Relaxed structures from a DFT study of atomic C adsorbed on Rh(111) precovered with 4.0 CHC per nm²

They can include metastable forms and reference structures, such as a clean host or a free molecule. Learned potentials proposed many of the starting structures, and made any amorphous part.

A slab (C9H4Rh64), relaxed in rev-vdW-DF2 with the first 32 atoms held:
77
Lattice="10.7803 0 0 -5.3901 9.336 0 0 0 22.5" pbc="T T F"
Rh 0 1.556 6
Rh 2.695 1.556 6
Rh 5.39 1.556 6
Rh 8.085 1.556 6
Rh -1.347 3.89 6
Rh 1.347 3.89 6
Rh 4.043 3.89 6
Rh 6.738 3.89 6
Rh -2.695 6.224 6
Rh 0 6.224 6
Rh 2.695 6.224 6
Rh 5.39 6.224 6
Rh -4.043 8.558 6
Rh -1.348 8.558 6
Rh 1.348 8.558 6
Rh 4.043 8.558 6
Rh 1.347 0.778 8.2
Rh 4.043 0.778 8.2
Rh 6.738 0.778 8.2
Rh 9.433 0.778 8.2
Rh 0 3.112 8.2
Rh 2.695 3.112 8.2
Rh 5.39 3.112 8.2
Rh 8.085 3.112 8.2
Rh -1.347 5.446 8.2
Rh 1.347 5.446 8.2
Rh 4.043 5.446 8.2
Rh 6.738 5.446 8.2
Rh -2.695 7.78 8.2
Rh 0 7.78 8.2
Rh 2.695 7.78 8.2
Rh 5.39 7.78 8.2
Rh 10.767 0.005 10.345
Rh -4.038 7 10.327
Rh 2.707 0.004 10.353
Rh 5.389 0.006 10.361
Rh 8.076 0.008 10.363
Rh 4.049 2.323 10.351
Rh 6.723 2.324 10.356
Rh -1.352 2.356 10.379
Rh 1.346 2.355 10.372
Rh -2.689 4.677 10.399
Rh -0.002 4.668 10.422
Rh 2.685 4.66 10.37
Rh 5.395 4.663 10.373
Rh -1.341 6.987 10.397
Rh 1.335 6.99 10.378
Rh 4.03 7.008 10.351
Rh -0.012 1.541 12.525
Rh 2.66 1.53 12.547
Rh 4.042 3.94 12.54
Rh 6.704 3.911 12.543
Rh 2.717 6.236 12.531
Rh -1.399 8.549 12.534
Rh 1.437 8.517 12.549
Rh 8.145 1.482 12.571
Rh 5.307 6.179 12.563
Rh 4.073 8.545 12.64
Rh -4.046 8.671 12.558
Rh -2.758 6.268 12.66
Rh -1.45 3.834 12.793
Rh -0.014 6.319 12.83
Rh 1.428 3.83 12.874
Rh 5.369 1.512 13.376
C -0.032 4.658 13.694
C 6.668 7.058 13.793
C -0.051 8.973 13.929
C 3.739 2.45 13.958
C 7.013 2.405 13.954
C 5.499 7.738 14.115
C 7.857 3.445 14.265
C 2.936 3.518 14.299
C 0.482 7.749 14.278
H 5.114 7.978 15.112
H 8.002 3.971 15.213
H 2.855 4.06 15.246
H 0.887 7.404 15.233

A slab (C9H4Rh64), relaxed in rev-vdW-DF2 with the first 32 atoms held:
77
Lattice="10.7803 0 0 -5.3901 9.336 0 0 0 22.5" pbc="T T F"
Rh 0 1.556 6
Rh 2.695 1.556 6
Rh 5.39 1.556 6
Rh 8.085 1.556 6
Rh -1.347 3.89 6
Rh 1.347 3.89 6
Rh 4.043 3.89 6
Rh 6.738 3.89 6
Rh -2.695 6.224 6
Rh 0 6.224 6
Rh 2.695 6.224 6
Rh 5.39 6.224 6
Rh -4.043 8.558 6
Rh -1.348 8.558 6
Rh 1.348 8.558 6
Rh 4.043 8.558 6
Rh 1.347 0.778 8.2
Rh 4.043 0.778 8.2
Rh 6.738 0.778 8.2
Rh 9.433 0.778 8.2
Rh 0 3.112 8.2
Rh 2.695 3.112 8.2
Rh 5.39 3.112 8.2
Rh 8.085 3.112 8.2
Rh -1.347 5.446 8.2
Rh 1.347 5.446 8.2
Rh 4.043 5.446 8.2
Rh 6.738 5.446 8.2
Rh -2.695 7.78 8.2
Rh 0 7.78 8.2
Rh 2.695 7.78 8.2
Rh 5.39 7.78 8.2
Rh 10.766 0.009 10.348
Rh -4.04 7.001 10.326
Rh 4.03 7.008 10.347
Rh 2.704 0.005 10.367
Rh 5.388 0.017 10.359
Rh 8.078 -0.001 10.367
Rh -1.351 2.349 10.376
Rh 4.051 2.335 10.353
Rh 6.726 2.331 10.36
Rh 1.342 2.35 10.371
Rh -2.683 4.671 10.399
Rh -0.005 4.67 10.421
Rh 2.672 4.66 10.373
Rh 5.395 4.657 10.354
Rh -1.346 6.995 10.402
Rh 1.331 6.997 10.378
Rh -0.017 1.53 12.53
Rh 2.633 1.538 12.535
Rh 4.035 3.943 12.54
Rh 6.705 3.926 12.547
Rh 2.711 6.226 12.529
Rh 8.148 1.491 12.551
Rh 5.298 6.172 12.563
Rh 1.43 8.54 12.566
Rh 4.066 8.536 12.63
Rh -1.393 8.585 12.556
Rh -4.049 8.654 12.558
Rh -2.754 6.263 12.655
Rh -1.447 3.854 12.81
Rh -0.019 6.336 12.784
Rh 1.429 3.847 12.906
Rh 5.366 1.598 13.377
C -0.034 4.704 13.695
C 6.672 7.035 13.793
C 7 2.523 13.939
C 3.759 2.57 13.949
C -0.042 9.062 13.957
C 5.5 7.713 14.114
C 2.429 2.679 14.309
C 8.322 2.725 14.271
C 0.401 7.796 14.266
H 5.107 7.938 15.11
H 8.831 2.585 15.229
H 0.733 7.387 15.224
H 1.932 2.434 15.252

A slab (C9H4Rh64), relaxed in rev-vdW-DF2 with the first 32 atoms held:
77
Lattice="10.7803 0 0 -5.3901 9.336 0 0 0 22.5" pbc="T T F"
Rh 0 1.556 6
Rh 2.695 1.556 6
Rh 5.39 1.556 6
Rh 8.085 1.556 6
Rh -1.347 3.89 6
Rh 1.347 3.89 6
Rh 4.043 3.89 6
Rh 6.738 3.89 6
Rh -2.695 6.224 6
Rh 0 6.224 6
Rh 2.695 6.224 6
Rh 5.39 6.224 6
Rh -4.043 8.558 6
Rh -1.348 8.558 6
Rh 1.348 8.558 6
Rh 4.043 8.558 6
Rh 1.347 0.778 8.2
Rh 4.043 0.778 8.2
Rh 6.738 0.778 8.2
Rh 9.433 0.778 8.2
Rh 0 3.112 8.2
Rh 2.695 3.112 8.2
Rh 5.39 3.112 8.2
Rh 8.085 3.112 8.2
Rh -1.347 5.446 8.2
Rh 1.347 5.446 8.2
Rh 4.043 5.446 8.2
Rh 6.738 5.446 8.2
Rh -2.695 7.78 8.2
Rh 0 7.78 8.2
Rh 2.695 7.78 8.2
Rh 5.39 7.78 8.2
Rh 0.003 0.014 10.347
Rh 2.69 0.021 10.348
Rh 2.688 4.659 10.343
Rh 1.33 6.99 10.345
Rh 8.084 0.002 10.353
Rh 1.359 2.34 10.355
Rh 4.025 2.332 10.355
Rh -1.352 2.355 10.38
Rh 6.731 2.353 10.381
Rh -2.688 4.67 10.422
Rh -0.006 4.656 10.391
Rh 5.398 4.66 10.376
Rh -4.029 7.003 10.381
Rh -1.355 7 10.387
Rh 4.047 6.994 10.364
Rh -0.001 9.324 10.364
Rh -0.072 1.521 12.543
Rh 5.418 1.51 12.537
Rh 8.081 1.501 12.535
Rh 1.35 3.901 12.536
Rh -1.331 8.591 12.53
Rh 4.068 8.568 12.518
Rh 4.003 3.919 12.563
Rh -0.032 6.184 12.614
Rh 2.757 6.192 12.593
Rh 5.349 6.254 12.573
Rh -4.117 8.581 12.564
Rh 1.362 8.609 12.584
Rh 6.63 3.849 12.839
Rh -2.732 6.34 12.827
Rh -1.296 3.822 12.962
Rh 2.657 1.591 13.435
C 1.351 6.992 13.586
C 4.305 2.541 13.973
C 1.031 2.568 13.96
C -2.639 4.646 14.025
C -2.783 9.027 13.976
C -0.302 2.634 14.333
C 5.653 2.638 14.272
C 6.996 5.304 14.34
C -2.191 7.808 14.256
H 6.184 2.405 15.201
H 6.475 5.608 15.246
H -1.707 7.457 15.174
H -0.777 2.332 15.27

A slab (C9H4Rh64), relaxed in rev-vdW-DF2 with the first 32 atoms held:
77
Lattice="10.7803 0 0 -5.3901 9.336 0 0 0 22.5" pbc="T T F"
Rh 0 1.556 6
Rh 2.695 1.556 6
Rh 5.39 1.556 6
Rh 8.085 1.556 6
Rh -1.347 3.89 6
Rh 1.347 3.89 6
Rh 4.043 3.89 6
Rh 6.738 3.89 6
Rh -2.695 6.224 6
Rh 0 6.224 6
Rh 2.695 6.224 6
Rh 5.39 6.224 6
Rh -4.043 8.558 6
Rh -1.348 8.558 6
Rh 1.348 8.558 6
Rh 4.043 8.558 6
Rh 1.347 0.778 8.2
Rh 4.043 0.778 8.2
Rh 6.738 0.778 8.2
Rh 9.433 0.778 8.2
Rh 0 3.112 8.2
Rh 2.695 3.112 8.2
Rh 5.39 3.112 8.2
Rh 8.085 3.112 8.2
Rh -1.347 5.446 8.2
Rh 1.347 5.446 8.2
Rh 4.043 5.446 8.2
Rh 6.738 5.446 8.2
Rh -2.695 7.78 8.2
Rh 0 7.78 8.2
Rh 2.695 7.78 8.2
Rh 5.39 7.78 8.2
Rh 6.75 2.334 10.334
Rh -2.687 4.666 10.341
Rh -1.341 6.994 10.35
Rh 0.001 0.005 10.374
Rh 8.088 0.002 10.386
Rh -1.341 2.33 10.399
Rh 1.33 2.326 10.395
Rh 4.032 2.348 10.358
Rh -0.001 4.676 10.361
Rh 2.681 4.673 10.373
Rh 5.377 4.683 10.378
Rh -4.041 7.006 10.366
Rh 1.33 6.992 10.363
Rh 4.036 7.009 10.367
Rh -2.707 9.326 10.388
Rh 0.004 9.329 10.375
Rh 2.722 1.584 12.542
Rh -1.368 3.882 12.538
Rh -2.696 6.204 12.539
Rh 3.995 8.566 12.537
Rh 5.318 1.523 12.555
Rh 1.416 3.86 12.576
Rh 4.079 3.905 12.637
Rh 6.747 4.024 12.568
Rh 2.743 6.182 12.591
Rh 5.385 6.275 12.633
Rh -1.314 8.593 12.551
Rh 1.346 8.581 12.585
Rh 8.058 1.583 12.673
Rh -3.917 8.529 12.837
Rh 0.01 1.617 12.931
Rh -0.127 6.128 13.592
C 1.494 7.062 13.695
C 6.689 2.389 13.776
C 5.279 9.287 13.905
C -0.077 4.187 14.004
C -1.778 7.15 14.014
C 5.516 3.06 14.107
C 5.242 7.939 14.188
C 0.573 3.011 14.338
C -2.437 8.335 14.291
H 5.125 3.28 15.106
H 5.173 7.417 15.146
H -2.458 8.946 15.198
H 1.083 2.737 15.266

A slab (C8H4Rh64), relaxed in rev-vdW-DF2 with the first 32 atoms held:
76
Lattice="10.7803 0 0 -5.3901 9.336 0 0 0 22.5" pbc="T T F"
Rh 0 1.556 6
Rh 2.695 1.556 6
Rh 5.39 1.556 6
Rh 8.085 1.556 6
Rh -1.347 3.89 6
Rh 1.347 3.89 6
Rh 4.043 3.89 6
Rh 6.738 3.89 6
Rh -2.695 6.224 6
Rh 0 6.224 6
Rh 2.695 6.224 6
Rh 5.39 6.224 6
Rh -4.043 8.558 6
Rh -1.348 8.558 6
Rh 1.348 8.558 6
Rh 4.043 8.558 6
Rh 1.347 0.778 8.2
Rh 4.043 0.778 8.2
Rh 6.738 0.778 8.2
Rh 9.433 0.778 8.2
Rh 0 3.112 8.2
Rh 2.695 3.112 8.2
Rh 5.39 3.112 8.2
Rh 8.085 3.112 8.2
Rh -1.347 5.446 8.2
Rh 1.347 5.446 8.2
Rh 4.043 5.446 8.2
Rh 6.738 5.446 8.2
Rh -2.695 7.78 8.2
Rh 0 7.78 8.2
Rh 2.695 7.78 8.2
Rh 5.39 7.78 8.2
Rh -4.041 7.001 10.337
Rh 2.704 0.009 10.385
Rh 5.394 0.015 10.359
Rh 8.076 0.005 10.35
Rh 10.77 0.007 10.36
Rh 1.35 2.349 10.362
Rh 4.056 2.326 10.352
Rh 6.728 2.324 10.358
Rh -1.352 2.357 10.367
Rh -2.69 4.676 10.388
Rh -0.005 4.671 10.39
Rh 2.684 4.659 10.363
Rh 5.386 4.656 10.384
Rh -1.352 6.994 10.388
Rh 1.325 6.994 10.367
Rh 4.032 7.007 10.36
Rh 8.189 1.491 12.547
Rh -0.001 1.592 12.537
Rh 6.736 3.92 12.534
Rh 2.663 6.206 12.538
Rh -1.374 8.545 12.534
Rh 1.455 8.499 12.548
Rh 2.665 1.552 12.583
Rh 1.296 3.919 12.628
Rh 4.03 3.918 12.584
Rh 5.287 6.17 12.561
Rh 4.067 8.544 12.643
Rh -4.047 8.674 12.561
Rh -1.372 3.89 12.698
Rh -2.732 6.245 12.674
Rh -0.013 6.243 12.695
Rh 5.505 1.49 13.438
C 6.66 7.047 13.768
C 7.143 2.467 13.934
C 0.087 8.922 13.935
C 3.892 2.421 13.974
C 2.705 3.105 14.128
C 5.488 7.723 14.1
C 8.012 3.509 14.209
C -0.374 7.645 14.207
H 2.208 3.39 15.063
H -0.772 7.251 15.149
H 5.098 7.947 15.099
H 8.146 4.054 15.15
